Relaxed structures from a DFT study of the reaction GaCH3(g) + H* → GaH(CH3)* (insertion in a surface bond) at a surface N atom on H-covered GaN(000-1)

They can include metastable forms and reference structures, such as a clean host or a free molecule. Learned potentials proposed many of the starting structures, and made any amorphous part.

A slab (CGa49H30N51), relaxed in r2SCAN+rVV10 with the first 45 atoms held:
131
Lattice="11.0051 0 0 -5.5026 9.5307 0 0 0 27.5" pbc="T T F"
H 0.884 0.057 6
H 2.359 0.795 6
H 7.762 2.325 6
H 6.386 3.234 6
H 7.861 3.972 6
H 2.26 5.502 6
H 0.884 6.411 6
H 2.359 7.149 6
H -3.243 8.679 6
N 1.834 0 6.337
N 7.337 3.177 6.337
N 1.834 6.354 6.337
H 7.337 0 6.707
H -0.917 1.588 6.707
H 4.586 1.588 6.707
H 1.834 3.177 6.707
H -0.917 4.765 6.707
H 4.585 4.765 6.707
H -3.668 6.354 6.707
H -0.917 7.942 6.707
H 4.585 7.942 6.707
Ga 1.834 0 8.277
Ga 7.337 0 8.277
Ga -0.917 1.588 8.277
Ga 4.586 1.588 8.277
Ga 1.834 3.177 8.277
Ga 7.337 3.177 8.277
Ga -0.917 4.765 8.277
Ga 4.585 4.765 8.277
Ga -3.668 6.354 8.277
Ga 1.834 6.354 8.277
Ga -0.917 7.942 8.277
Ga 4.585 7.942 8.277
N 3.668 0 8.915
N 9.171 0 8.915
N 0.917 1.588 8.915
N 6.42 1.588 8.915
N -1.834 3.177 8.915
N 3.668 3.177 8.915
N 0.917 4.765 8.915
N 6.42 4.765 8.915
N -1.834 6.354 8.915
N 3.668 6.354 8.915
N -4.585 7.942 8.915
N 0.917 7.942 8.915
Ga 9.171 0 10.849
Ga 3.668 3.177 10.849
Ga -1.834 6.354 10.85
Ga 3.663 0 10.864
Ga 0.919 1.584 10.864
Ga 6.422 1.593 10.864
Ga 9.166 3.176 10.864
Ga 0.919 4.768 10.861
Ga 6.423 4.761 10.864
Ga 3.665 6.354 10.862
Ga -4.582 7.947 10.864
Ga 0.918 7.94 10.861
N 1.834 0 11.517
N -0.917 1.588 11.503
N 4.586 1.589 11.501
N 1.833 3.178 11.504
N 7.337 3.177 11.518
N -0.916 4.765 11.504
N 4.585 4.766 11.502
N -3.668 6.354 11.502
N 1.833 6.354 11.511
N -0.916 7.942 11.504
N 4.585 7.942 11.503
N 1.834 9.53 11.504
Ga 7.329 0.002 13.445
Ga -0.912 1.597 13.444
Ga 4.591 1.579 13.442
Ga 1.828 3.174 13.444
Ga -0.916 4.758 13.443
Ga 4.593 4.769 13.443
Ga 7.325 6.352 13.444
Ga 4.592 7.938 13.442
Ga -0.916 7.95 13.444
Ga 1.833 0 13.469
Ga 7.337 3.177 13.471
Ga 1.833 6.356 13.452
N 3.677 0 14.096
N 9.171 0 14.098
N 0.912 1.598 14.1
N 6.415 1.579 14.101
N -1.823 3.178 14.1
N 3.668 3.175 14.093
N 0.917 4.766 14.104
N 6.415 4.773 14.102
N -1.835 6.353 14.094
N 3.669 6.354 14.091
N 0.917 7.944 14.105
N 6.414 7.934 14.099
Ga 9.173 0 16.018
Ga 3.674 3.175 16.014
Ga 0.94 4.805 16.042
Ga 3.633 6.345 16.03
Ga -1.841 6.355 16.013
Ga 0.929 7.9 16.049
Ga 3.59 0.003 16.054
Ga 0.952 1.522 16.059
Ga 6.454 1.654 16.059
Ga 9.096 3.174 16.057
Ga 6.457 4.699 16.067
Ga -4.547 8.005 16.06
N -0.916 1.59 16.64
N 4.586 1.584 16.638
N 1.832 3.178 16.636
N -0.915 4.765 16.639
N 4.589 4.763 16.622
N 7.334 6.352 16.641
N -0.925 7.946 16.625
N 4.584 7.936 16.63
N 1.831 9.525 16.643
N 1.832 0 16.681
N 7.34 3.173 16.684
N 1.84 6.357 16.709
H 4.521 4.796 17.644
H -0.932 7.929 17.645
H 7.345 0.004 17.663
H 4.573 1.604 17.658
H 10.081 1.573 17.66
H 1.869 3.183 17.657
H -0.93 4.781 17.659
H -3.654 6.356 17.661
H 4.57 7.908 17.652
Ga 2.209 6.219 18.796
H -0.442 6.54 19.104
H 0.389 8.101 19.257
C 0.457 7.03 19.5
H 0.417 6.954 20.589

A slab (CGa49H30N51), relaxed in r2SCAN+rVV10 with the first 45 atoms held:
131
Lattice="11.0051 0 0 -5.5026 9.5307 0 0 0 27.5" pbc="T T F"
H 0.884 0.057 6
H 2.359 0.795 6
H 7.762 2.325 6
H 6.386 3.234 6
H 7.861 3.972 6
H 2.26 5.502 6
H 0.884 6.411 6
H 2.359 7.149 6
H -3.243 8.679 6
N 1.834 0 6.337
N 7.337 3.177 6.337
N 1.834 6.354 6.337
H 7.337 0 6.707
H -0.917 1.588 6.707
H 4.586 1.588 6.707
H 1.834 3.177 6.707
H -0.917 4.765 6.707
H 4.585 4.765 6.707
H -3.668 6.354 6.707
H -0.917 7.942 6.707
H 4.585 7.942 6.707
Ga 1.834 0 8.277
Ga 7.337 0 8.277
Ga -0.917 1.588 8.277
Ga 4.586 1.588 8.277
Ga 1.834 3.177 8.277
Ga 7.337 3.177 8.277
Ga -0.917 4.765 8.277
Ga 4.585 4.765 8.277
Ga -3.668 6.354 8.277
Ga 1.834 6.354 8.277
Ga -0.917 7.942 8.277
Ga 4.585 7.942 8.277
N 3.668 0 8.915
N 9.171 0 8.915
N 0.917 1.588 8.915
N 6.42 1.588 8.915
N -1.834 3.177 8.915
N 3.668 3.177 8.915
N 0.917 4.765 8.915
N 6.42 4.765 8.915
N -1.834 6.354 8.915
N 3.668 6.354 8.915
N -4.585 7.942 8.915
N 0.917 7.942 8.915
Ga 9.171 0 10.849
Ga 3.668 3.177 10.849
Ga -1.834 6.354 10.849
Ga 3.663 0.001 10.864
Ga 0.919 1.584 10.863
Ga 6.422 1.594 10.864
Ga 9.165 3.176 10.864
Ga 0.918 4.768 10.862
Ga 6.422 4.761 10.864
Ga 3.666 6.354 10.861
Ga -4.583 7.947 10.864
Ga 0.919 7.94 10.861
N 1.834 0 11.517
N -0.917 1.588 11.502
N 4.585 1.589 11.503
N 1.834 3.177 11.503
N 7.336 3.177 11.519
N -0.917 4.765 11.503
N 4.585 4.766 11.505
N -3.669 6.353 11.502
N 1.835 6.355 11.511
N -0.915 7.942 11.504
N 4.585 7.941 11.505
N 1.833 9.53 11.504
Ga 7.329 0.003 13.444
Ga -0.913 1.6 13.444
Ga 4.59 1.58 13.444
Ga 1.827 3.173 13.442
Ga -0.918 4.757 13.443
Ga 4.591 4.771 13.445
Ga 7.325 6.354 13.443
Ga -0.916 7.949 13.444
Ga 4.591 7.937 13.445
Ga 1.834 0.001 13.469
Ga 7.337 3.177 13.471
Ga 1.836 6.353 13.452
N 3.679 -0.001 14.1
N 9.17 0.002 14.095
N 0.912 1.597 14.1
N 6.415 1.579 14.1
N -1.826 3.177 14.103
N 3.669 3.177 14.099
N 0.917 4.765 14.091
N 6.413 4.774 14.102
N -1.836 6.355 14.094
N 3.669 6.353 14.106
N 0.917 7.942 14.105
N 6.415 7.935 14.097
Ga 9.175 0.006 16.014
Ga 3.667 3.175 16.019
Ga 0.928 4.799 16.029
Ga -1.839 6.35 16.014
Ga 3.626 6.365 16.05
Ga 0.941 7.904 16.043
Ga 3.593 0.003 16.059
Ga 0.952 1.523 16.06
Ga 6.454 1.655 16.057
Ga 9.094 3.178 16.067
Ga 6.459 4.703 16.06
Ga -4.544 8.008 16.056
N 7.335 -0.001 16.639
N -0.917 1.592 16.643
N 4.586 1.587 16.641
N 1.83 3.18 16.629
N -0.92 4.764 16.623
N 4.582 4.771 16.645
N 7.333 6.355 16.639
N -0.915 7.943 16.638
N 4.592 7.947 16.627
N 1.835 0.001 16.683
N 7.332 3.176 16.685
N 1.832 6.347 16.709
H -0.856 4.802 17.645
H 4.579 7.964 17.647
H 7.356 0.004 17.659
H 4.576 1.603 17.661
H 10.083 1.576 17.663
H 1.812 3.212 17.651
H 4.585 4.755 17.665
H -3.648 6.356 17.659
H -0.931 7.913 17.658
Ga 1.553 6.066 18.795
H 3.083 8.269 19.088
H 4.053 6.798 19.294
C 3.074 7.254 19.504
H 3.001 7.346 20.591
